Computed properties of Ca3TiCAs2 (P-6m2)

The formula and the starting structure were drawn at random, so another structure may well be more stable.

Structure relaxed by PBE in our DFT code. Relaxed separately: the machine-learned potential SevenNet-l3i5 and r2SCAN (our DFT code).

Computing times, on virtual CPUs of a shared Intel Xeon (Granite Rapids) server
Method | k-points | One run
PBE (our DFT code) | 10×10×1 | 2 min on 1 CPU
r2SCAN (our DFT code) | 10×10×1 | 2.1 min on 4 CPUs
SevenNet-l3i5 | n/a | under 1 s on 1 CPU
One run is the wall time to compute the 14-atom cell from scratch, at fixed geometry with those k-points, plus any analysis of its bands, orbitals and charges, which differs between methods.

A machine-learned potential finds that this structure, once disturbed, distorts and gains at least 95 meV per atom. The density of states is a broadened average over interpolated bands, and can be 20% or more from the value at the Fermi level itself. The formation energy's elemental references include diamond-cubic C. Bulk Ca3TiCAs2 was computed with one antiparallel order, which can lower its symmetry. At its relaxed geometry under PBE, the parallel order ends about 20 meV per magnetic atom higher, and no other order was tried. A review of the runs doubts the formation energy and density of states from PBE (CP2K), as the run may have ended in a false, metastable or unconverged electronic or spin state.

Hexagonal, P-6m2 (No. 187), with a = 3.821 Å, c = 12.877 Å
C 1e (2/3, 1/3, 0)
Ca 2i (2/3, 1/3, 0.2068), 1d (1/3, 2/3, 1/2)
Ti 1a (0, 0, 0)
As 2g (0, 0, 0.3467)

At 0 K, SevenNet-l3i5 finds no imaginary vibration in a supercell of 56 atoms.

Property | Method and value
Formation energy (eV/atom) | PBE gives −0.414, SevenNet-l3i5 gives −0.507, r2SCAN gives −0.564
Volume per atom (Å³) | PBE gives 23.26, SevenNet-l3i5 gives 22.82, r2SCAN gives 23.32
Bulk modulus (GPa) | SevenNet-l3i5 gives 65
Density of states within 0.4 eV of E_F (states/eV per atom) | PBE gives 0.60, r2SCAN gives 0.51

It has no band gap in PBE, and the states at the Fermi level are mainly As p and Ca d. Local-orbital PBE in the program CP2K disagrees on the density of states within 0.4 eV of E_F, giving 0.83 states/eV per atom.